Relaxed structures from a DFT study of interstitial O near the interface of amorphous HfO2 on amorphous In3GaZn2O8

They can include metastable forms and reference structures, such as a clean host or a free molecule. Learned potentials proposed many of the starting structures, and made any amorphous part.

A periodic cell (Ga10Hf40In30O161Zn20, charge -2), relaxed in r2SCAN:
261
Lattice="11 0 0 0 11 0 0 0 26.6804" pbc="T T T"
O 7.93 0.97 -0.002
O 4.356 5.724 0.328
In 1.732 9.25 0.251
O 5.075 0.003 0.521
Ga 0.867 4.081 0.73
O 3.473 8.252 0.739
In 9.646 1.836 0.949
O 10.525 5.393 0.908
Zn 5.093 1.879 1.068
O 0.404 7.795 1.135
O 7.009 5.304 1.44
Zn 6.92 7.4 1.427
O 7.421 9.647 1.49
O 8.866 7.343 1.613
In 9.632 9.393 1.795
O 0.602 2.613 1.912
O 0.725 10.21 1.909
In 1.898 0.949 1.985
O 1.951 5.045 1.986
In 4.874 9.501 1.964
In 3.669 6.494 2.104
Zn 7.236 0.415 2.28
In 8.895 5.256 2.333
O 3.587 2.158 2.409
Ga 0.739 6.454 2.398
O 9.251 0.406 2.489
O 6.429 2.269 2.524
Zn 5.946 4.116 2.478
O 9.147 3.19 2.751
O 5.388 7.601 2.768
O 3.142 10.406 2.953
Zn 3.036 3.791 3.302
O 2.126 7.328 3.292
O 4.604 5.013 3.473
O 5.803 10.702 3.551
O 10.522 5.904 3.663
In 1.558 9.237 3.731
Zn 4.27 0.863 3.827
O 10.284 9.085 3.89
Zn 7.77 2.413 3.982
In 10.998 3.388 3.977
O 7.891 5.613 4.227
O 0.693 1.279 4.264
In 9.958 0.117 4.537
In 5.765 6.58 4.677
In 9.245 7.366 4.657
O 1.865 3.921 4.802
O 7.288 8.093 4.863
O 8.023 0.679 4.968
In 6.647 9.938 5.344
O 3.505 1.341 5.472
O 9.786 3.65 5.623
O 7.045 3.076 5.676
O 3.841 6.894 5.717
Ga 8.069 4.638 5.845
O 1.847 9.2 5.795
In 1.543 1.235 6.233
In 2.601 5.251 6.241
O 4.733 9.688 6.329
O 6.303 5.487 6.356
O 10.693 0.046 6.535
O 9.903 7.948 6.527
Ga 3.363 8.437 6.594
Ga 4.252 0.397 6.894
Zn 5.482 3.579 6.872
In 7.604 1.422 7.006
Zn 0.312 9.174 7.003
O 7.441 10.351 7.229
O 5.541 1.567 7.413
O 8.809 5.329 7.413
O 0.979 5.561 7.444
O 3.802 4.206 7.513
In 10.549 3.995 7.672
O 2.698 0.285 7.837
O 0.861 2.305 7.917
Ga 9.108 7.082 7.905
O 9.094 2.324 8.064
Zn 6.41 6.026 8.192
O 2.886 8.076 8.371
In 10.297 0.567 8.582
O 7.502 7.579 8.644
O 6.334 4.042 8.766
O 0.475 9.731 8.899
Zn 1.351 6.706 8.998
In 6.998 9.601 9.118
O 10.341 7.03 9.266
Zn 2.053 2.053 9.422
Zn 5.415 1.298 9.45
In 2.598 9.904 9.482
O 4.975 10.376 9.544
In 4.328 4.428 9.575
O 7.291 1.254 9.685
O 9.013 10.043 9.729
In 8.019 3.364 9.762
O 10.034 4.256 9.787
O 5.319 6.367 9.814
O 3.966 2.423 9.888
O 2.623 5.616 10.174
Ga 10.436 8.789 10.331
O 10.413 1.223 10.52
O 2.248 0.521 10.729
In 3.7 7.299 10.743
Ga 9.742 5.93 10.78
O 1.205 7.87 10.784
O 7.961 5.226 11.104
O 1.603 3.011 11.17
O 6.544 9.024 11.18
In 8.508 0.589 11.254
In 6.92 6.989 11.281
O 9.119 7.684 11.345
O 3.429 9.178 11.417
In 10.575 3.052 11.643
Ga 5.063 10.107 11.573
O 8.475 2.711 11.787
Zn 0.722 0.359 11.877
In 3.561 1.912 11.955
O 3.984 4.054 12.08
In 1.98 4.835 12.079
O 10.724 9.692 12.104
O 5.425 0.856 12.195
O 10.794 5.246 12.183
O 4.998 6.779 12.474
In 1.154 8.304 12.842
Zn 8.022 4.253 12.918
O 8.087 10.697 13.023
O 10.77 1.506 13.163
In 8.85 8.71 13.239
Ga 4.889 5.108 13.256
O 2.096 6.461 13.448
O 2.528 1 13.539
O 7.525 7.036 13.522
O 4.966 9.796 13.563
O 6.335 4.133 13.758
O 1.16 3.88 13.932
Zn 5.811 8.011 13.913
O 10.487 7.537 13.986
Hf 6.389 0.16 14.289
Zn 3.267 10.365 14.31
O 9.183 4.616 14.433
Hf 0.023 5.618 14.403
Zn 9.735 0.702 14.65
Hf 1.141 2.029 14.713
O 2.136 8.748 14.692
O 7.155 9.242 14.921
O 4.212 5.234 14.983
O 5.219 1.861 15.143
Zn 8.194 6.509 15.307
O 8.041 0.685 15.408
Hf 3.054 6.941 15.361
O 0.416 10.936 15.376
O 4.813 7.876 15.605
O 10.416 2.439 15.705
Hf 5.777 3.835 15.737
O 1.484 5.795 15.955
O 3.059 10.736 16.249
O 2.426 2.371 16.252
O 10.011 5.931 16.262
O 5.756 10.795 16.308
O 6.855 5.463 16.353
O 7.46 2.904 16.486
Hf 9.273 3.889 16.462
Hf 1.337 9.726 16.633
Hf 6.149 8.861 16.753
Hf 4.3 1.186 16.895
O 7.864 7.752 16.994
Hf 7.787 0.993 17.345
O 4.629 3.425 17.336
O 2.48 7.834 17.285
O 10.802 8.308 17.382
O 0.118 4.129 17.663
Hf 0.613 6.431 17.686
O 9.458 10.713 17.69
Hf 2.027 3.348 17.924
O 9.241 2.109 18.297
O 8.614 4.688 18.261
Hf 7.102 6.05 18.299
O 5.363 7.662 18.295
Hf 9.05 8.818 18.338
O 5.978 1.316 18.365
O 7.177 9.959 18.401
O 1.29 10.662 18.453
O 3.385 1.981 18.738
O 2.187 5.216 18.738
O 4.099 10.276 18.77
O 0.898 2.131 19.091
Hf 10.519 0.572 19.233
O 5.886 4.939 19.29
Hf 3.652 8.239 19.27
Hf 5.26 3.067 19.425
Hf 10.065 3.684 19.468
O 10.676 5.902 19.543
O 8.324 7.227 19.525
O 1.474 7.752 19.743
Hf 5.887 10.68 19.947
Hf 2.619 0.546 19.978
O 10.033 9.478 20.007
O 6.879 2.618 20.498
Hf 1.551 5.827 20.624
O 3.641 6.663 20.631
O 9.888 1.936 20.744
O 4.641 1.081 20.764
O 8.788 4.529 20.808
O 2.722 9.643 20.845
O 5.113 9.035 20.876
O 0.71 0.167 20.969
O 0.57 3.987 21.015
O 4.29 3.725 21.123
Hf 9.292 6.398 21.141
Hf 0.717 9.075 21.213
O 7.347 10.682 21.313
O 2.388 1.864 21.656
O 0.097 6.99 21.921
Hf 0.445 2.13 22.024
Hf 7.499 3.556 22.046
O 8.043 7.662 22.13
Hf 4.401 5.52 22.154
O 6.412 5.271 22.368
O 2.287 5.665 22.524
Hf 4.184 2.143 22.603
Hf 3.915 9.12 22.558
Hf 8.188 9.593 22.653
O 10.202 9.441 22.8
O 1.957 8.561 22.892
O 4.225 0.006 23.118
O 8.822 5.386 23.149
O 6.207 2.394 23.277
O 8.879 2.631 23.329
O 4.824 7.375 23.294
O 4.051 4.073 23.594
O 0.646 0.654 23.727
O 0.467 3.228 23.787
Hf 7.239 6.644 23.812
Hf 1.352 6.86 23.823
O 7.24 8.715 24.263
O 8.612 10.961 24.269
O 3.237 1.838 24.539
Hf 9.761 4.174 24.523
Hf 7.518 1.751 24.717
Hf 10.504 10.261 24.684
O 6.139 0.221 24.942
O 10.915 5.906 24.909
O 3.733 9.197 24.89
O 5.758 5.783 25.005
O 2.804 6.296 25.063
Hf 4.137 0.118 25.243
Hf 1.206 1.887 25.258
O 0.56 8.499 25.255
O 8.356 6.381 25.535
O 8.106 3.533 25.565
Hf 3.905 4.301 25.56
Hf 4.48 7.378 25.592
Hf 7.277 9.905 26.084
O 10.857 0.575 26.202
O 10.647 3.123 26.191
O 9.286 9.174 26.234
O 5.346 3.123 26.313
O 2.209 3.508 26.274
Zn 6.791 4.723 26.305
Hf 10.029 7.122 26.351
O 2.399 0.319 26.511
O 6.039 8.291 26.569

A periodic cell (Ga10Hf40In30O161Zn20, charge -1, net moment 1 μB), relaxed in r2SCAN:
261
Lattice="11 0 0 0 11 0 0 0 26.6804" pbc="T T T"
O 4.36 5.734 0.318
In 1.732 9.251 0.261
O 5.068 0.012 0.511
Ga 0.85 4.08 0.741
O 3.482 8.259 0.72
O 10.523 5.395 0.906
In 9.63 1.833 0.952
Zn 5.077 1.879 1.079
O 0.412 7.786 1.124
O 7.014 5.298 1.423
Zn 6.918 7.386 1.408
O 7.424 9.652 1.473
O 8.864 7.341 1.575
In 9.624 9.389 1.795
O 0.597 2.613 1.915
O 0.715 10.21 1.904
In 1.889 0.952 1.998
O 1.953 5.05 1.978
In 4.873 9.508 1.952
In 3.667 6.501 2.093
Zn 7.23 0.413 2.275
In 8.9 5.263 2.329
O 3.581 2.161 2.416
Ga 0.746 6.456 2.403
O 9.243 0.405 2.485
O 6.438 2.271 2.504
Zn 5.948 4.116 2.469
O 9.153 3.196 2.745
O 5.394 7.609 2.742
O 3.142 10.408 2.936
Zn 3.038 3.8 3.3
O 2.132 7.34 3.284
O 4.608 5.023 3.454
O 5.8 10.707 3.539
O 10.527 5.914 3.665
In 1.552 9.246 3.716
Zn 4.263 0.859 3.827
O 10.28 9.086 3.883
Zn 7.777 2.421 3.962
In 0.004 3.382 3.981
O 7.911 5.632 4.206
O 0.709 1.268 4.255
In 9.961 0.121 4.533
In 5.773 6.607 4.634
In 9.258 7.371 4.678
O 1.866 3.942 4.795
O 7.303 8.114 4.852
O 8.025 0.695 4.958
In 6.659 9.956 5.332
O 3.515 1.359 5.475
O 7.052 3.099 5.647
O 9.786 3.615 5.627
O 3.847 6.914 5.686
Ga 8.093 4.656 5.823
O 1.873 9.27 5.768
In 1.554 1.206 6.233
In 2.616 5.264 6.231
O 6.333 5.533 6.299
O 4.757 9.712 6.331
O 10.692 0.056 6.529
O 9.94 7.98 6.534
Ga 3.377 8.463 6.556
Zn 5.511 3.607 6.818
Ga 4.269 0.423 6.894
In 7.62 1.458 6.985
Zn 0.358 9.197 6.997
O 7.459 10.379 7.216
O 8.88 5.378 7.35
O 5.56 1.587 7.43
O 3.847 4.226 7.482
O 1.034 5.514 7.505
In 10.548 3.981 7.683
O 2.729 0.296 7.86
O 0.856 2.282 7.92
Ga 9.194 7.091 7.921
O 9.073 2.332 8.109
Zn 6.413 6.141 8.084
O 2.867 8.091 8.306
In 10.317 0.593 8.576
O 6.44 4.142 8.626
O 7.592 7.595 8.708
O 0.511 9.76 8.884
Zn 1.482 6.678 9.018
In 7.03 9.68 9.104
O 10.444 7.038 9.278
Zn 2.098 2.037 9.394
Zn 5.382 1.318 9.459
In 4.454 4.467 9.513
In 2.648 9.853 9.501
O 4.966 10.375 9.602
O 7.258 1.223 9.729
O 5.303 6.589 9.658
O 9.055 10.053 9.724
In 7.94 3.385 9.815
O 10.002 4.263 9.79
O 3.957 2.463 9.91
O 2.754 5.571 10.291
Ga 10.51 8.803 10.262
O 10.429 1.21 10.529
O 2.285 0.479 10.721
O 1.386 7.933 10.73
Ga 9.809 5.928 10.778
In 3.76 7.276 10.897
In 6.961 7.047 10.998
O 1.602 2.982 11.164
O 8.024 5.295 11.181
O 6.654 9.087 11.173
In 8.53 0.581 11.262
O 5.617 4.25 11.311
O 9.16 7.681 11.301
In 10.587 3.05 11.61
O 3.531 9.169 11.605
Ga 5.156 10.108 11.595
O 8.495 2.705 11.788
Zn 0.761 0.38 11.875
In 3.533 1.856 11.956
O 10.82 9.668 12.045
O 5.428 0.865 12.244
In 2.026 4.769 12.15
O 10.867 5.264 12.175
O 5.241 6.772 12.49
O 3.765 3.781 12.734
In 1.328 8.328 12.814
Zn 8.098 4.241 12.918
Ga 5.111 4.974 13.066
In 9.088 8.782 13.086
O 8.079 10.698 13.055
O 10.764 1.481 13.16
O 2.269 6.486 13.413
O 2.515 0.894 13.558
O 5.208 9.83 13.685
O 6.506 4.136 13.89
O 10.646 7.564 13.921
O 1.103 3.878 13.983
O 7.663 7.635 14.008
Zn 5.797 7.973 13.978
Hf 6.336 0.42 14.231
O 9.251 4.639 14.425
Hf 0.045 5.645 14.4
Zn 3.375 10.327 14.35
Zn 9.737 0.68 14.676
Hf 1.132 2.002 14.697
O 2.235 8.749 14.713
O 4.403 5.36 14.953
O 5.202 1.948 15.099
Hf 3.14 6.914 15.35
O 8.04 0.434 15.416
O 0.434 10.905 15.394
Zn 8.295 6.709 15.531
O 10.379 2.375 15.699
O 4.865 7.996 15.687
Hf 5.781 3.957 15.763
O 1.523 5.838 15.941
O 2.435 2.372 16.217
O 5.811 10.764 16.181
O 10.024 5.987 16.277
O 3.094 10.734 16.3
O 7.476 2.833 16.41
Hf 9.257 3.881 16.412
O 6.958 5.472 16.4
Hf 1.359 9.725 16.657
Hf 4.322 1.226 16.83
O 7.647 7.964 17.027
Hf 5.807 8.938 17.193
Hf 7.779 0.958 17.331
O 2.51 7.818 17.342
O 4.603 3.436 17.353
O 10.804 8.304 17.392
O 0.125 4.099 17.606
Hf 0.637 6.43 17.694
O 9.474 10.7 17.665
Hf 2.018 3.324 17.901
O 8.634 4.656 18.221
O 5.924 1.291 18.308
O 9.223 2.075 18.297
Hf 7.084 6.026 18.35
Hf 9.034 8.826 18.323
O 5.309 7.389 18.432
O 4.485 9.893 18.544
O 7.218 10.041 18.526
O 1.286 10.664 18.481
O 3.347 1.88 18.673
O 2.181 5.169 18.759
O 0.889 2.138 19.13
Hf 10.481 0.563 19.235
O 5.982 4.817 19.347
Hf 3.572 8.136 19.316
Hf 5.22 3.007 19.426
Hf 10.047 3.673 19.435
O 10.674 5.861 19.527
O 8.354 7.201 19.488
O 1.455 7.706 19.751
O 10.002 9.489 20.005
Hf 5.909 10.708 20.04
Hf 2.499 0.657 20.074
O 6.811 2.437 20.5
O 4.514 1.043 20.724
O 9.825 1.935 20.731
O 8.714 4.503 20.744
Hf 1.522 5.769 20.655
O 3.617 6.603 20.663
O 2.726 9.686 20.723
O 5.126 9.065 20.947
O 0.645 0.176 21.013
O 4.273 3.696 21.13
O 0.483 3.987 21.059
Hf 9.294 6.351 21.138
Hf 0.7 9.07 21.189
O 7.356 10.692 21.386
O 2.302 1.918 21.709
O 0.094 6.976 21.904
Hf 7.482 3.473 21.984
Hf 0.325 2.139 22.079
O 8.028 7.621 22.09
Hf 4.401 5.498 22.197
O 6.415 5.203 22.377
O 2.267 5.634 22.548
Hf 4.146 2.148 22.636
Hf 3.913 9.132 22.572
Hf 8.207 9.537 22.658
O 1.961 8.563 22.822
O 10.22 9.403 22.802
O 4.189 0.031 23.112
O 8.862 5.378 23.096
O 6.185 2.358 23.257
O 8.888 2.615 23.285
O 4.8 7.364 23.281
O 4.042 4.057 23.614
O 0.614 0.666 23.733
O 0.436 3.242 23.819
Hf 7.266 6.591 23.798
Hf 1.354 6.87 23.824
O 7.274 8.655 24.264
O 8.615 10.925 24.258
Hf 9.731 4.201 24.538
O 3.216 1.84 24.553
Hf 7.521 1.713 24.683
Hf 10.508 10.248 24.691
O 6.135 0.189 24.921
O 10.935 5.905 24.906
O 3.746 9.2 24.86
O 5.767 5.787 24.993
O 2.805 6.303 25.06
O 0.586 8.502 25.242
Hf 4.128 0.12 25.253
Hf 1.18 1.89 25.273
O 8.061 3.51 25.508
O 8.403 6.283 25.5
Hf 3.874 4.307 25.583
Hf 4.492 7.379 25.577
Hf 7.287 9.893 26.073
O 10.845 0.566 26.207
O 10.612 3.124 26.204
O 9.294 9.152 26.219
O 5.309 3.133 26.332
O 2.183 3.507 26.28
Zn 6.766 4.689 26.302
Hf 10.038 7.114 26.35
O 2.39 0.313 26.508
O 7.931 0.961 26.646
O 6.045 8.291 26.556

A periodic cell (Ga10Hf40In30O161Zn20, charge -1, net moment 1 μB), relaxed in r2SCAN:
261
Lattice="11 0 0 0 11 0 0 0 26.6804" pbc="T T T"
O 4.345 5.731 0.324
In 1.726 9.251 0.262
O 5.054 0.006 0.528
Ga 0.851 4.074 0.742
O 3.473 8.255 0.732
O 10.517 5.388 0.909
In 9.633 1.827 0.956
Zn 5.062 1.878 1.077
O 0.405 7.783 1.125
O 6.998 5.299 1.436
Zn 6.909 7.396 1.429
O 7.422 9.639 1.478
O 8.859 7.336 1.595
In 9.625 9.385 1.798
O 0.585 2.61 1.919
O 0.714 10.2 1.92
In 1.878 0.945 2.013
O 1.942 5.039 1.994
In 4.857 9.501 1.968
In 3.662 6.494 2.104
Zn 7.222 0.411 2.259
In 8.883 5.258 2.334
O 3.566 2.159 2.418
Ga 0.734 6.451 2.401
O 9.237 0.399 2.49
O 6.413 2.264 2.521
Zn 5.932 4.114 2.475
O 9.133 3.191 2.758
O 5.382 7.602 2.767
O 3.132 10.403 2.966
Zn 3.025 3.792 3.316
O 2.12 7.326 3.294
O 4.594 5.015 3.476
O 5.8 10.701 3.545
O 10.512 5.906 3.664
In 1.553 9.231 3.746
Zn 4.272 0.866 3.821
O 10.276 9.083 3.896
Zn 7.75 2.411 3.978
In 10.983 3.399 3.978
O 7.885 5.624 4.229
O 0.687 1.284 4.256
In 9.953 0.12 4.534
In 5.76 6.584 4.675
In 9.238 7.369 4.67
O 1.854 3.91 4.822
O 7.28 8.097 4.875
O 8.018 0.686 4.971
In 6.643 9.946 5.342
O 3.505 1.36 5.463
O 9.785 3.671 5.634
O 7.043 3.087 5.676
O 3.841 6.901 5.728
Ga 8.068 4.648 5.847
O 1.847 9.194 5.809
In 1.543 1.279 6.221
In 2.596 5.26 6.241
O 4.731 9.704 6.337
O 6.298 5.497 6.36
O 10.7 0.068 6.53
O 9.887 7.972 6.539
Ga 3.368 8.445 6.604
Ga 4.245 0.417 6.883
Zn 5.478 3.593 6.867
In 7.607 1.436 7.001
Zn 0.307 9.193 7.001
O 7.439 10.364 7.227
O 5.54 1.582 7.408
O 8.8 5.351 7.42
O 3.797 4.214 7.516
O 0.981 5.584 7.452
In 10.547 4.021 7.673
O 2.697 0.328 7.84
O 0.857 2.33 7.919
Ga 9.102 7.101 7.918
O 9.089 2.345 8.072
Zn 6.41 6.046 8.185
O 2.908 8.096 8.393
In 10.315 0.596 8.569
O 7.503 7.59 8.694
O 6.332 4.065 8.774
O 0.488 9.754 8.897
Zn 1.361 6.729 8.999
In 7.002 9.642 9.115
O 10.345 7.054 9.274
Zn 5.405 1.325 9.431
Zn 2.067 2.069 9.411
In 2.608 9.934 9.477
In 4.326 4.453 9.571
O 4.955 10.402 9.557
O 7.279 1.258 9.679
O 9.028 10.061 9.724
In 8.017 3.386 9.756
O 10.027 4.282 9.793
O 5.321 6.389 9.819
O 3.971 2.451 9.901
O 2.634 5.648 10.182
Ga 10.453 8.81 10.318
O 10.429 1.247 10.511
O 2.26 0.542 10.733
In 3.712 7.333 10.74
Ga 9.752 5.955 10.785
O 1.21 7.896 10.786
O 7.967 5.269 11.139
In 8.524 0.615 11.229
O 1.616 3.034 11.174
In 6.935 7.041 11.225
O 6.543 9.063 11.167
O 9.117 7.708 11.352
O 3.426 9.197 11.457
In 10.585 3.076 11.633
Ga 5.059 10.133 11.559
O 8.482 2.731 11.772
Zn 0.73 0.384 11.868
In 3.553 1.948 11.961
O 3.995 4.093 12.093
In 1.991 4.864 12.079
O 10.74 9.713 12.108
O 5.406 0.872 12.218
O 10.815 5.28 12.179
O 5.064 6.837 12.499
In 1.206 8.333 12.84
Zn 8.048 4.262 12.913
O 8.049 10.727 12.981
O 10.775 1.521 13.156
In 8.94 8.79 13.201
Ga 4.911 5.153 13.251
O 2.145 6.489 13.45
O 2.542 1.012 13.55
O 7.55 7.206 13.638
O 5.007 9.809 13.588
O 6.359 4.175 13.743
O 1.165 3.909 13.928
O 10.525 7.574 13.981
Zn 5.835 8.059 13.959
Hf 6.363 0.235 14.233
Zn 3.279 10.384 14.335
O 9.216 4.631 14.407
Hf 0.024 5.649 14.396
Zn 9.767 0.727 14.672
Hf 1.148 2.06 14.698
O 2.167 8.768 14.711
O 4.265 5.279 14.998
O 7.22 9.319 14.958
O 5.215 1.905 15.062
O 8.074 0.517 15.403
Zn 8.225 6.641 15.404
Hf 3.07 6.954 15.374
O 0.45 10.952 15.38
O 4.836 7.939 15.635
O 10.4 2.433 15.689
Hf 5.812 3.852 15.712
O 1.485 5.818 15.946
O 2.441 2.42 16.22
O 6.974 5.394 16.347
O 9.999 5.963 16.266
O 3.066 10.765 16.283
O 5.785 10.846 16.256
O 7.484 2.806 16.391
Hf 9.243 3.902 16.425
Hf 1.339 9.749 16.655
Hf 4.333 1.23 16.836
O 7.727 7.8 17.041
Hf 5.941 8.917 17.011
Hf 7.79 0.936 17.343
O 4.689 3.396 17.324
O 2.502 7.815 17.301
O 10.815 8.296 17.377
O 0.104 4.096 17.63
Hf 0.621 6.421 17.692
O 9.498 10.68 17.657
Hf 1.992 3.32 17.918
O 8.618 4.628 18.24
O 9.217 2.053 18.312
Hf 7.092 6.02 18.312
O 5.361 7.411 18.334
Hf 9.047 8.791 18.316
O 5.963 1.283 18.357
O 7.248 9.991 18.449
O 4.526 9.871 18.468
O 1.29 10.668 18.481
O 3.359 1.906 18.683
O 2.182 5.168 18.74
O 0.882 2.122 19.136
Hf 10.482 0.543 19.245
O 5.95 4.848 19.33
Hf 3.653 8.133 19.268
Hf 5.252 3.018 19.43
Hf 10.041 3.658 19.453
O 10.674 5.864 19.529
O 8.344 7.185 19.504
O 1.482 7.703 19.732
O 10.022 9.464 19.992
Hf 5.891 10.656 19.962
Hf 2.511 0.656 20.07
O 6.829 2.494 20.529
Hf 1.537 5.781 20.64
O 3.64 6.582 20.628
O 4.536 1.003 20.717
O 9.835 1.924 20.746
O 2.739 9.688 20.705
O 8.734 4.501 20.767
O 5.103 9.008 20.885
O 0.656 0.166 21.013
O 0.506 3.981 21.048
O 4.281 3.679 21.132
Hf 9.295 6.355 21.139
Hf 0.723 9.06 21.169
O 7.35 10.631 21.313
O 2.321 1.903 21.71
O 0.103 6.979 21.898
Hf 7.494 3.5 22.023
Hf 0.346 2.137 22.078
O 8.037 7.621 22.108
Hf 4.401 5.489 22.179
O 6.411 5.216 22.385
O 2.277 5.647 22.535
Hf 3.92 9.121 22.545
Hf 4.167 2.13 22.631
Hf 8.203 9.544 22.646
O 1.972 8.564 22.813
O 10.216 9.41 22.793
O 4.214 0.009 23.112
O 8.846 5.366 23.114
O 6.195 2.358 23.277
O 8.895 2.611 23.313
O 4.803 7.363 23.273
O 4.041 4.046 23.608
O 0.619 0.662 23.734
O 0.447 3.239 23.82
Hf 7.255 6.601 23.805
Hf 1.354 6.873 23.817
O 7.261 8.666 24.26
O 8.608 10.928 24.257
O 3.222 1.822 24.547
Hf 9.739 4.19 24.544
Hf 7.522 1.715 24.706
Hf 10.505 10.245 24.681
O 6.133 0.19 24.942
O 10.93 5.909 24.901
O 3.73 9.19 24.867
O 5.756 5.784 24.999
O 2.8 6.297 25.055
O 0.585 8.501 25.238
Hf 4.127 0.105 25.255
Hf 1.187 1.88 25.276
O 8.069 3.511 25.534
O 8.388 6.299 25.514
Hf 3.877 4.305 25.576
Hf 4.481 7.377 25.584
Hf 7.285 9.88 26.074
O 10.843 0.558 26.206
O 10.62 3.115 26.205
O 9.293 9.147 26.22
O 5.312 3.134 26.336
O 2.188 3.502 26.282
Zn 6.768 4.697 26.308
Hf 10.034 7.11 26.349
O 2.387 0.311 26.516
O 6.04 8.283 26.559
O 7.928 0.954 26.666
